Relaxed structures from a DFT study of Mn on Hf's site in HfZrO4 (Pc)

They can include metastable forms and reference structures, such as a clean host or a free molecule. Learned potentials proposed many of the starting structures, and made any amorphous part.

A periodic cell (Hf23MnO96Zr24, charge -2, net moment 5 μB), relaxed in HSE06:
144
Lattice="-5.2731 -10.1022 5.0861 -5.25 5.0511 -10.1482 5.2808 -5.0511 -10.1641" pbc="T T T"
Zr -0.133 -1.142 -17.807
O -1.399 -4.873 -16.492
O -1.382 0.195 -16.487
O -0.703 -2.191 -15.955
Hf -2.447 -6.244 -15.232
Hf 0.193 -3.867 -15.233
Hf -2.424 -1.172 -15.228
O -3.816 -5.23 -13.961
O -1.177 -4.863 -13.954
O -3.807 -0.175 -13.955
O -1.177 0.179 -13.959
O -1.909 -7.239 -13.43
O -4.549 -2.873 -13.41
O 0.704 -2.869 -13.43
O -1.922 -2.179 -13.418
O -4.523 -7.912 -13.237
Zr -2.804 -8.928 -12.687
Zr -5.41 -6.25 -12.668
Zr -0.151 -6.24 -12.69
Zr -2.777 -3.873 -12.686
Zr 2.495 -3.88 -12.683
Zr -0.139 -1.185 -12.69
Zr -2.781 1.195 -12.67
O 3.768 -4.978 -11.501
O -4.039 -10.295 -11.385
O -1.399 -9.922 -11.411
O -4.034 -5.239 -11.401
O 1.184 -5.226 -11.416
O -1.42 -4.873 -11.41
O -4.038 -0.193 -11.407
O -1.402 0.177 -11.418
O -0.707 -7.246 -10.869
O -3.343 -2.862 -10.871
O 1.907 -2.864 -10.879
O -5.969 -2.201 -10.874
O -0.716 -2.195 -10.884
O -3.31 -7.94 -10.794
O -5.967 -7.225 -10.825
O -3.322 2.155 -10.836
Hf 2.823 -6.219 -10.153
Hf 0.176 -3.876 -10.154
Hf -2.447 -1.176 -10.152
Hf -2.443 -11.278 -10.147
Hf -5.072 -8.921 -10.141
Hf 0.188 -8.938 -10.146
Hf -2.444 -6.236 -10.137
Hf -5.084 -3.882 -10.138
Hf -5.075 1.175 -10.13
O -3.823 -10.285 -8.871
O -1.188 -9.934 -8.876
O -3.82 -5.232 -8.874
O 1.413 -5.244 -8.893
O -6.448 -4.884 -8.872
O -1.197 -4.872 -8.88
O 4.01 -4.89 -8.882
O -3.815 -0.192 -8.874
O -6.443 0.165 -8.873
O -1.187 0.172 -8.896
O -1.935 -12.296 -8.362
O 3.351 -7.255 -8.354
O 0.714 -2.875 -8.352
O -7.166 -2.195 -8.35
O -1.916 -2.188 -8.354
O -4.565 -7.926 -8.316
O 0.705 -7.918 -8.344
O -7.197 -7.227 -8.319
O -1.921 -7.221 -8.319
O -4.546 -2.875 -8.339
O -4.563 2.167 -8.325
Zr -0.165 -11.327 -7.563
Zr -2.783 -8.918 -7.608
Zr 2.485 -8.918 -7.611
Zr -5.419 -6.232 -7.592
Zr -0.142 -6.23 -7.605
Zr -8.083 -3.865 -7.559
Zr -2.777 -3.868 -7.605
Zr 2.503 -3.886 -7.643
Zr -5.414 -1.192 -7.596
Zr -0.142 -1.185 -7.624
Zr -2.787 1.194 -7.607
O -9.221 -5.321 -6.362
O -1.407 0.176 -6.353
O -4.044 -10.282 -6.334
O 1.212 -10.255 -6.343
O -1.42 -9.867 -6.329
O -4.028 -5.235 -6.33
O 1.236 -5.226 -6.341
O -1.4 -4.86 -6.333
O -6.64 -4.843 -6.322
O -4.043 -0.18 -6.329
O -8.582 -2.801 -5.862
O -0.766 -12.242 -5.845
O -3.349 -7.901 -5.791
O 1.914 -7.896 -5.799
O -5.987 -7.24 -5.794
O -0.704 -7.225 -5.785
O -3.341 -2.856 -5.804
O 1.928 -2.857 -5.793
O -5.951 -2.177 -5.777
O -0.707 -2.194 -5.815
O -3.345 2.187 -5.79
Hf -2.429 -11.293 -5.079
Hf -5.086 -8.919 -5.07
Hf 0.174 -8.924 -5.075
Hf -7.746 -6.198 -5.069
Hf -2.444 -6.222 -5.068
Hf -5.081 -3.875 -5.065
Hf 0.196 -3.859 -5.064
Hf -2.441 -1.175 -5.068
Mn 0.174 -13.91 -5.013
O -3.838 -10.276 -3.807
O -1.201 -9.918 -3.808
O -3.819 -5.222 -3.803
O -6.459 -4.877 -3.803
O -1.185 -4.88 -3.806
O -3.825 -0.185 -3.801
O -1.189 0.18 -3.83
O -9.07 -5.288 -3.735
O -4.558 -7.916 -3.272
O -7.183 -7.248 -3.254
O -1.928 -7.234 -3.269
O -4.562 -2.871 -3.259
O 0.703 -2.866 -3.255
O -1.921 -2.205 -3.297
O -1.941 -12.267 -3.248
Zr -2.788 -8.926 -2.54
Zr -5.431 -6.236 -2.527
Zr -0.157 -6.238 -2.53
Zr -2.784 -3.857 -2.521
Zr -0.147 -1.146 -2.492
O -4.047 -10.287 -1.27
O -4.058 -5.24 -1.255
O -1.423 -4.883 -1.255
O -1.425 -9.91 -1.249
O -3.356 -7.905 -0.743
O -5.996 -7.249 -0.729
O -3.364 -2.86 -0.726
O -0.722 -2.22 -0.715
Hf -2.463 -11.274 0.018
Hf -5.089 -8.928 -0.002
Hf -2.461 -6.239 0.018
O -3.847 -10.264 1.251
O -3.815 -5.211 1.268
O -4.564 -7.902 1.768

A periodic cell (Hf23MnO96Zr24, charge -1, net moment 4 μB), relaxed in HSE06:
144
Lattice="-5.2731 -10.1022 5.0861 -5.25 5.0511 -10.1482 5.2808 -5.0511 -10.1641" pbc="T T T"
Zr -0.131 -1.191 -17.759
O -1.391 -4.872 -16.512
O -1.364 0.203 -16.48
O -0.702 -2.187 -15.953
Hf -2.442 -6.217 -15.234
Hf 0.198 -3.877 -15.246
Hf -2.461 -1.154 -15.249
O -3.817 -5.227 -13.953
O -1.187 -4.866 -13.982
O -3.845 -0.082 -14.013
O -1.187 0.179 -13.956
O -4.549 -7.92 -13.409
O -1.914 -7.238 -13.442
O 0.708 -2.872 -13.434
O -4.546 -2.835 -13.428
O -1.941 -2.153 -13.403
Zr -2.772 -8.913 -12.673
Zr -5.424 -6.24 -12.67
Zr -0.147 -6.23 -12.707
Zr 2.486 -3.873 -12.704
Zr -2.786 -3.849 -12.687
Zr -0.147 -1.184 -12.687
Zr -2.768 1.199 -12.666
O -4.023 -10.293 -11.4
O -1.398 -9.923 -11.408
O -4.052 -5.223 -11.413
O 1.227 -5.235 -11.441
O -1.406 -4.873 -11.444
O 3.854 -4.851 -11.404
O -4.018 -0.2 -11.428
O -1.391 0.183 -11.396
O -3.359 -7.9 -10.89
O -0.712 -7.253 -10.91
O -6.002 -7.25 -10.858
O -3.331 -2.87 -10.856
O 1.922 -2.852 -10.897
O -5.973 -2.181 -10.899
O -0.711 -2.198 -10.884
O -3.294 2.159 -10.784
Hf -2.44 -6.225 -10.154
Hf -5.09 -3.855 -10.151
Hf 0.191 -3.882 -10.171
Hf -5.056 1.182 -10.155
Hf -2.44 -11.282 -10.143
Hf -5.078 -8.931 -10.139
Hf 0.195 -8.913 -10.141
Hf 2.821 -6.229 -10.147
Hf -2.434 -1.183 -10.14
O -3.818 -10.278 -8.876
O -1.178 -9.941 -8.884
O -3.826 -5.241 -8.884
O 1.44 -5.208 -8.925
O -6.462 -4.871 -8.879
O -1.185 -4.874 -8.932
O 4.074 -4.875 -8.875
O -3.815 -0.182 -8.888
O -6.447 0.18 -8.904
O -1.172 0.161 -8.86
O -1.916 -7.269 -8.397
O -4.571 -2.867 -8.35
O 0.716 -2.873 -8.36
O -7.193 -2.18 -8.353
O -1.926 -12.285 -8.338
O -4.561 -7.924 -8.338
O 0.712 -7.919 -8.345
O -7.186 -7.222 -8.326
O 3.336 -7.224 -8.332
O -1.917 -2.187 -8.323
O -4.554 2.165 -8.314
Zr -0.152 -11.29 -7.603
Zr -2.775 -8.91 -7.601
Zr 2.474 -8.911 -7.613
Zr -5.417 -6.235 -7.602
Zr -0.15 -6.202 -7.581
Zr -8.046 -3.859 -7.591
Zr -2.784 -3.888 -7.611
Zr 2.444 -3.906 -7.579
Zr -5.413 -1.18 -7.615
Zr -0.14 -1.232 -7.566
Zr -2.772 1.167 -7.6
O -1.527 -5.009 -6.466
O 1.318 -5.347 -6.41
O -4.048 -10.289 -6.322
O 1.22 -10.292 -6.342
O -1.417 -9.933 -6.331
O -9.304 -5.23 -6.299
O -4.095 -5.22 -6.33
O -6.692 -4.869 -6.322
O -4.042 -0.188 -6.344
O -1.405 0.128 -6.319
O -0.716 -12.294 -5.779
O 1.941 -7.951 -5.773
O -3.354 -7.903 -5.807
O -0.715 -7.272 -5.802
O -5.977 -7.246 -5.783
O -3.353 -2.868 -5.794
O -8.622 -2.85 -5.788
O -5.992 -2.193 -5.809
O -3.337 2.182 -5.789
O 1.85 -2.9 -5.723
O -0.687 -2.279 -5.719
Hf 0.175 -13.974 -5.054
Hf -2.461 -11.288 -5.052
Hf -5.083 -8.934 -5.055
Hf 0.185 -8.925 -5.07
Hf -2.451 -6.208 -5.097
Hf -5.099 -3.869 -5.069
Hf -7.708 -6.232 -5.041
Hf -2.431 -1.222 -5.047
Mn 0.28 -3.734 -4.9
O -1.165 -4.777 -3.911
O -3.819 -10.272 -3.787
O -1.195 -9.915 -3.795
O -9.089 -5.227 -3.778
O -3.822 -5.223 -3.809
O -6.455 -4.879 -3.79
O -3.834 -0.182 -3.821
O -1.203 0.195 -3.8
O -4.55 -7.913 -3.259
O -1.921 -7.185 -3.266
O -4.559 -2.863 -3.274
O -1.946 -12.287 -3.234
O -7.185 -7.235 -3.231
O -1.946 -2.139 -3.208
O 0.73 -2.835 -3.034
Zr -0.155 -6.163 -2.607
Zr -2.78 -3.858 -2.555
Zr -2.778 -8.894 -2.525
Zr -5.412 -6.234 -2.515
Zr -0.161 -1.16 -2.493
O -1.431 -9.92 -1.252
O -4.04 -5.226 -1.257
O -1.399 -4.85 -1.303
O -4.045 -10.291 -1.241
O -3.359 -7.903 -0.719
O -5.988 -7.258 -0.713
O -3.348 -2.859 -0.715
O -0.708 -2.164 -0.654
Hf -2.472 -11.286 0.02
Hf -5.092 -8.933 0.022
Hf -2.443 -6.217 -0.013
O -3.839 -10.277 1.288
O -3.829 -5.232 1.272
O -4.576 -7.925 1.824

A periodic cell (Hf23MnO96Zr24, net moment 3 μB), relaxed in HSE06:
144
Lattice="-5.2731 -10.1022 5.0861 -5.25 5.0511 -10.1482 5.2808 -5.0511 -10.1641" pbc="T T T"
Zr -0.124 -1.198 -17.775
O -1.395 -4.876 -16.491
O -1.388 0.184 -16.487
O -0.705 -2.191 -15.961
Hf -2.439 -6.23 -15.23
Hf 0.188 -3.873 -15.228
Hf -2.437 -1.165 -15.212
O -3.809 -5.241 -13.952
O -1.181 -4.884 -13.957
O -1.176 0.188 -13.952
O -3.792 -0.157 -13.926
O -1.898 -7.282 -13.458
O -4.532 -7.969 -13.411
O -4.543 -2.857 -13.423
O 0.709 -2.861 -13.436
O -1.91 -2.181 -13.424
Zr -2.77 -8.973 -12.747
Zr -5.389 -6.26 -12.68
Zr -0.149 -6.245 -12.681
Zr -2.779 -3.862 -12.682
Zr 2.479 -3.859 -12.692
Zr -0.144 -1.18 -12.693
Zr -2.755 1.241 -12.646
O -4.026 -10.29 -11.459
O -1.392 -9.925 -11.443
O -4.04 -5.227 -11.406
O 1.185 -5.225 -11.41
O -1.427 -4.872 -11.411
O 3.767 -4.884 -11.411
O -4.023 -0.074 -11.379
O -1.391 0.21 -11.394
O -3.343 -7.919 -10.889
O -5.97 -7.248 -10.884
O -0.718 -7.244 -10.879
O -3.358 -2.822 -10.896
O 1.902 -2.845 -10.89
O -5.964 -2.186 -10.868
O -0.719 -2.187 -10.885
O -3.249 2.389 -10.782
Hf -2.437 -11.279 -10.158
Hf -5.069 -8.922 -10.153
Hf 0.187 -8.916 -10.152
Hf -2.459 -6.242 -10.147
Hf 2.797 -6.229 -10.149
Hf -5.076 -3.875 -10.135
Hf 0.175 -3.869 -10.148
Hf -2.438 -1.169 -10.137
Hf -5.05 1.249 -10.103
O -3.819 -10.269 -8.906
O -1.182 -9.929 -8.899
O -3.825 -5.23 -8.873
O 1.453 -5.215 -8.878
O -1.188 -4.878 -8.879
O 4.107 -4.893 -8.889
O -3.804 -0.179 -8.863
O -6.431 0.194 -8.884
O -1.177 0.164 -8.867
O -6.445 -4.861 -8.848
O -1.927 -12.278 -8.359
O 0.716 -7.899 -8.36
O -7.172 -7.23 -8.353
O 3.351 -7.24 -8.357
O -4.541 -2.862 -8.351
O -1.915 -2.195 -8.351
O -4.574 -7.912 -8.323
O -1.923 -7.237 -8.345
O 0.72 -2.867 -8.348
O -7.186 -2.177 -8.337
O -4.556 2.154 -8.285
Zr -0.141 -11.288 -7.618
Zr -2.791 -8.912 -7.61
Zr 2.485 -8.909 -7.605
Zr -5.454 -6.223 -7.568
Zr -0.152 -6.23 -7.602
Zr -8.075 -3.893 -7.555
Zr -2.788 -3.87 -7.6
Zr 2.494 -3.864 -7.605
Zr -5.426 -1.191 -7.614
Zr -0.143 -1.2 -7.596
Zr -2.786 1.152 -7.581
O -9.505 -5.034 -6.486
O -4.04 -10.285 -6.344
O 1.212 -10.267 -6.339
O -1.42 -9.91 -6.338
O -4.081 -5.216 -6.327
O 1.219 -5.227 -6.322
O -6.804 -4.989 -6.279
O -1.423 -4.873 -6.326
O -4.049 -0.189 -6.324
O -1.412 0.163 -6.33
O -0.733 -12.306 -5.833
O -3.381 -7.891 -5.805
O 1.914 -7.897 -5.801
O -0.726 -7.252 -5.811
O -3.361 -2.86 -5.794
O -8.637 -2.812 -5.8
O 1.918 -2.846 -5.808
O -6.001 -2.235 -5.829
O -0.715 -2.202 -5.793
O -3.35 2.188 -5.791
O -5.998 -7.207 -5.667
Hf 0.17 -13.984 -5.095
Hf -2.445 -11.284 -5.083
Hf 0.178 -8.919 -5.068
Hf -2.445 -6.233 -5.06
Hf -5.1 -3.878 -5.06
Hf -2.461 -1.185 -5.06
Hf -5.072 -8.954 -5.045
Hf 0.193 -3.869 -5.048
Mn -7.478 -6.338 -4.87
O -8.971 -5.303 -3.941
O -3.818 -10.28 -3.817
O -1.182 -9.941 -3.803
O -3.806 -5.235 -3.793
O -6.441 -4.992 -3.835
O -1.175 -4.88 -3.798
O -3.837 -0.184 -3.795
O -1.2 0.19 -3.808
O -1.912 -12.299 -3.282
O -4.548 -7.937 -3.257
O -7.196 -7.254 -3.291
O -1.906 -7.237 -3.274
O -4.587 -2.897 -3.267
O -1.949 -2.192 -3.278
O 0.719 -2.856 -3.246
Zr -2.769 -8.921 -2.53
Zr -5.367 -6.256 -2.5
Zr -0.138 -6.216 -2.503
Zr -2.777 -3.871 -2.521
Zr -0.171 -1.163 -2.53
O -4.039 -10.282 -1.275
O -1.407 -9.919 -1.25
O -1.421 -4.87 -1.254
O -4.05 -5.231 -1.243
O -3.356 -7.891 -0.755
O -6.009 -7.269 -0.756
O -3.368 -2.847 -0.739
O -0.727 -2.183 -0.721
Hf -2.454 -11.271 0.004
Hf -5.078 -8.931 0.008
Hf -2.452 -6.23 0.025
O -3.824 -10.273 1.231
O -3.822 -5.2 1.277
O -4.557 -7.873 1.746

A periodic cell (Hf23MnO96Zr24, charge +1, net moment 2 μB), relaxed in HSE06:
144
Lattice="-5.2731 -10.1022 5.0861 -5.25 5.0511 -10.1482 5.2808 -5.0511 -10.1641" pbc="T T T"
Zr -0.145 -1.214 -17.753
O -1.399 0.175 -16.484
O -1.507 -4.95 -16.395
O -0.711 -2.22 -15.974
Hf 0.217 -3.856 -15.221
Hf -2.446 -1.172 -15.224
Mn -2.135 -6.185 -14.973
O -3.62 -5.249 -14.11
O -1.117 -4.963 -13.967
O -1.183 0.177 -13.952
O -3.814 -0.185 -13.948
O -1.894 -2.213 -13.451
O -4.544 -7.947 -13.391
O -1.916 -7.214 -13.437
O -4.529 -2.909 -13.41
O 0.71 -2.884 -13.423
Zr -2.783 -8.931 -12.66
Zr -5.392 -6.266 -12.677
Zr -2.759 -3.88 -12.707
Zr 2.508 -3.865 -12.68
Zr -0.144 -1.18 -12.678
Zr -2.782 1.195 -12.68
Zr -0.067 -6.27 -12.632
O -4.029 -5.231 -11.462
O -4.035 -10.285 -11.409
O -1.402 -9.929 -11.414
O 1.234 -5.225 -11.394
O -1.388 -4.871 -11.428
O 3.848 -4.878 -11.391
O -4.036 -0.169 -11.401
O -1.421 0.195 -11.403
O -3.351 -7.903 -10.88
O -5.983 -7.252 -10.884
O -0.726 -7.267 -10.902
O -3.346 -2.857 -10.881
O 1.938 -2.844 -10.892
O -5.974 -2.199 -10.887
O -0.716 -2.19 -10.882
O -3.373 2.252 -10.903
Hf 0.2 -8.939 -10.16
Hf -2.439 -6.223 -10.153
Hf -5.068 -3.868 -10.16
Hf -2.447 -11.274 -10.142
Hf -5.085 -8.932 -10.141
Hf 2.806 -6.254 -10.127
Hf 0.186 -3.86 -10.145
Hf -2.451 -1.177 -10.141
Hf -5.078 1.173 -10.126
O -3.828 -10.28 -8.876
O -1.198 -9.907 -8.893
O -3.827 -5.214 -8.908
O 1.447 -5.209 -8.878
O -6.463 -4.865 -8.881
O -1.186 -4.872 -8.891
O 4.072 -4.885 -8.874
O -3.821 -0.174 -8.871
O -1.181 0.175 -8.873
O -6.447 0.18 -8.824
O -1.928 -12.293 -8.359
O -4.564 -7.907 -8.353
O 0.725 -7.885 -8.414
O -1.93 -7.225 -8.356
O 0.718 -2.846 -8.359
O -7.187 -7.224 -8.341
O 3.344 -7.244 -8.345
O -4.58 -2.86 -8.322
O -7.169 -2.189 -8.348
O -1.926 -2.183 -8.345
O -4.541 2.184 -8.341
Zr -8.016 -3.882 -7.684
Zr -0.159 -11.263 -7.634
Zr -2.791 -8.911 -7.601
Zr 2.449 -8.947 -7.571
Zr -5.413 -6.239 -7.607
Zr -0.148 -6.242 -7.616
Zr -2.793 -3.86 -7.608
Zr 2.468 -3.866 -7.596
Zr -5.449 -1.183 -7.556
Zr -0.153 -1.183 -7.6
Zr -2.78 1.182 -7.602
O 1.047 -10.122 -6.487
O -4.081 -10.271 -6.324
O -1.491 -9.949 -6.332
O -4.053 -5.225 -6.346
O 1.203 -5.218 -6.333
O -9.298 -5.059 -6.311
O -1.427 -4.863 -6.332
O -6.695 -4.798 -6.315
O -4.073 -0.163 -6.323
O -1.421 0.185 -6.316
O -0.632 -12.303 -5.806
O -3.375 -7.892 -5.809
O 1.895 -7.86 -5.825
O -0.736 -7.264 -5.833
O -5.992 -7.217 -5.798
O 1.902 -2.852 -5.808
O -3.389 -2.831 -5.805
O -0.731 -2.202 -5.811
O -3.353 2.202 -5.8
O -8.485 -2.515 -5.689
O -6.018 -2.137 -5.643
Hf -2.458 -11.276 -5.056
Hf -5.093 -8.913 -5.06
Hf 0.185 -8.929 -5.096
Hf -7.714 -6.21 -5.054
Hf -2.449 -6.236 -5.08
Hf 0.165 -3.873 -5.064
Hf -2.445 -1.181 -5.053
Hf 0.109 -13.989 -5
Hf -5.074 -3.89 -5.046
O -3.799 -10.262 -3.802
O -1.131 -9.964 -3.807
O -9.093 -5.222 -3.792
O -3.829 -5.229 -3.822
O -6.465 -4.867 -3.788
O -1.19 -4.89 -3.796
O -3.794 -0.177 -3.784
O -1.169 0.172 -3.781
O -1.909 -12.313 -3.283
O -4.554 -7.917 -3.256
O -7.191 -7.238 -3.275
O -1.911 -7.249 -3.283
O -4.545 -2.888 -3.254
O 0.702 -2.858 -3.273
O -1.905 -2.188 -3.265
Zr -2.775 -8.912 -2.515
Zr -0.139 -6.256 -2.528
Zr -5.421 -6.243 -2.521
Zr -2.769 -3.882 -2.532
Zr -0.146 -1.18 -2.496
O -1.413 -9.929 -1.259
O -4.035 -5.24 -1.278
O -4.058 -10.278 -1.249
O -1.406 -4.863 -1.236
O -3.367 -2.844 -0.762
O -3.349 -7.913 -0.706
O -5.986 -7.245 -0.711
O -0.716 -2.179 -0.704
Hf -2.463 -11.289 -0.004
Hf -5.096 -8.921 0.024
Hf -2.453 -6.227 0.009
O -3.833 -5.229 1.231
O -3.827 -10.291 1.275
O -4.532 -7.913 1.837

A periodic cell (Hf23MnO96Zr24, net moment 3 μB), relaxed in HSE06:
144
Lattice="-5.2731 -10.1022 5.0861 -5.25 5.0511 -10.1482 5.2808 -5.0511 -10.1641" pbc="T T T"
Zr -0.142 -1.188 -17.777
O -1.392 0.178 -16.49
O -1.521 -4.986 -16.442
O -0.717 -2.231 -15.992
Hf 0.183 -3.875 -15.223
Hf -2.437 -1.175 -15.229
Mn -2.194 -6.335 -15.033
O -3.688 -5.299 -14.104
O -1.158 -4.989 -13.998
O -3.807 -0.187 -13.951
O -1.178 0.17 -13.956
O -1.913 -7.25 -13.454
O -1.895 -2.227 -13.457
O -4.546 -7.945 -13.362
O -4.529 -2.915 -13.41
O 0.696 -2.894 -13.43
Zr -2.776 -8.947 -12.658
Zr -0.084 -6.253 -12.663
Zr -5.395 -6.246 -12.688
Zr -2.768 -3.919 -12.746
Zr 2.507 -3.867 -12.684
Zr -0.147 -1.191 -12.68
Zr -2.776 1.192 -12.681
O -4.024 -5.236 -11.458
O -4.039 -10.288 -11.402
O -1.402 -9.936 -11.407
O 1.234 -5.228 -11.406
O -1.389 -4.871 -11.442
O 3.863 -4.867 -11.418
O -4.037 -0.172 -11.405
O -1.424 0.182 -11.41
O -3.34 -7.91 -10.868
O -0.726 -7.265 -10.919
O -5.976 -7.239 -10.874
O -3.341 -2.864 -10.888
O 1.915 -2.843 -10.902
O -5.968 -2.194 -10.883
O -0.715 -2.189 -10.878
O -3.356 2.233 -10.895
Hf 0.205 -8.927 -10.155
Hf -2.435 -6.225 -10.157
Hf -5.067 -3.867 -10.152
Hf 0.189 -3.862 -10.151
Hf -2.45 -11.284 -10.137
Hf -5.082 -8.921 -10.141
Hf 2.832 -6.227 -10.138
Hf -2.456 -1.187 -10.146
Hf -5.073 1.18 -10.134
O -3.826 -10.282 -8.872
O -1.19 -9.909 -8.885
O -3.817 -5.214 -8.905
O 1.461 -5.197 -8.886
O -6.447 -4.859 -8.865
O -1.18 -4.874 -8.898
O 4.102 -4.853 -8.899
O -3.823 -0.175 -8.872
O -1.185 0.176 -8.878
O -6.443 0.193 -8.847
O -1.939 -12.291 -8.355
O 0.726 -7.87 -8.417
O -1.924 -7.224 -8.358
O 3.348 -7.224 -8.352
O 0.718 -2.844 -8.359
O -7.17 -2.176 -8.352
O -4.562 -7.908 -8.349
O -7.181 -7.229 -8.337
O -4.572 -2.858 -8.322
O -1.921 -2.182 -8.344
O -4.539 2.192 -8.35
Zr -0.161 -11.261 -7.607
Zr -2.792 -8.907 -7.605
Zr 2.459 -8.941 -7.57
Zr -5.415 -6.228 -7.606
Zr -0.139 -6.234 -7.617
Zr -2.789 -3.857 -7.609
Zr 2.488 -3.855 -7.604
Zr -8.026 -3.807 -7.559
Zr -5.452 -1.168 -7.567
Zr -0.15 -1.176 -7.601
Zr -2.786 1.185 -7.599
O 1.028 -10.082 -6.501
O -4.085 -10.273 -6.323
O -1.504 -9.932 -6.324
O -4.038 -5.23 -6.343
O 1.215 -5.212 -6.338
O -9.294 -5.122 -6.292
O -1.418 -4.856 -6.337
O -6.662 -4.838 -6.307
O -4.078 -0.161 -6.326
O -1.42 0.182 -6.325
O -0.717 -12.282 -5.799
O -3.369 -7.892 -5.803
O 1.897 -7.859 -5.815
O -0.73 -7.252 -5.832
O -5.99 -7.234 -5.798
O -3.378 -2.836 -5.804
O 1.916 -2.842 -5.8
O -0.724 -2.198 -5.81
O -3.358 2.195 -5.794
O -8.52 -2.659 -5.695
O -5.996 -2.153 -5.667
Hf -2.473 -11.277 -5.062
Hf -5.096 -8.916 -5.061
Hf 0.172 -8.93 -5.094
Hf -2.443 -6.23 -5.082
Hf 0.18 -3.865 -5.067
Hf -2.443 -1.179 -5.059
Hf 0.21 -13.901 -5.032
Hf -7.709 -6.217 -5.05
Hf -5.069 -3.899 -5.044
O -3.817 -10.263 -3.791
O -1.164 -9.941 -3.802
O -9.074 -5.227 -3.776
O -3.816 -5.225 -3.816
O -6.448 -4.883 -3.78
O -1.179 -4.886 -3.802
O -3.803 -0.181 -3.792
O -1.173 0.174 -3.797
O -1.92 -12.287 -3.27
O -4.551 -7.915 -3.261
O -7.186 -7.243 -3.264
O -1.909 -7.244 -3.281
O -4.545 -2.883 -3.256
O 0.71 -2.853 -3.273
O -1.903 -2.183 -3.273
Zr -2.777 -8.912 -2.518
Zr -0.137 -6.256 -2.531
Zr -5.414 -6.248 -2.509
Zr -2.767 -3.866 -2.529
Zr -0.135 -1.161 -2.503
O -1.409 -9.915 -1.252
O -4.037 -5.228 -1.274
O -4.052 -10.275 -1.235
O -1.404 -4.864 -1.249
O -3.354 -2.836 -0.754
O -3.352 -7.894 -0.721
O -5.986 -7.249 -0.705
O -0.712 -2.182 -0.719
Hf -2.458 -11.263 0.023
Hf -5.078 -8.916 0.039
Hf -2.451 -6.216 0.005
O -3.822 -5.219 1.232
O -3.812 -10.256 1.309
O -4.552 -7.904 1.841
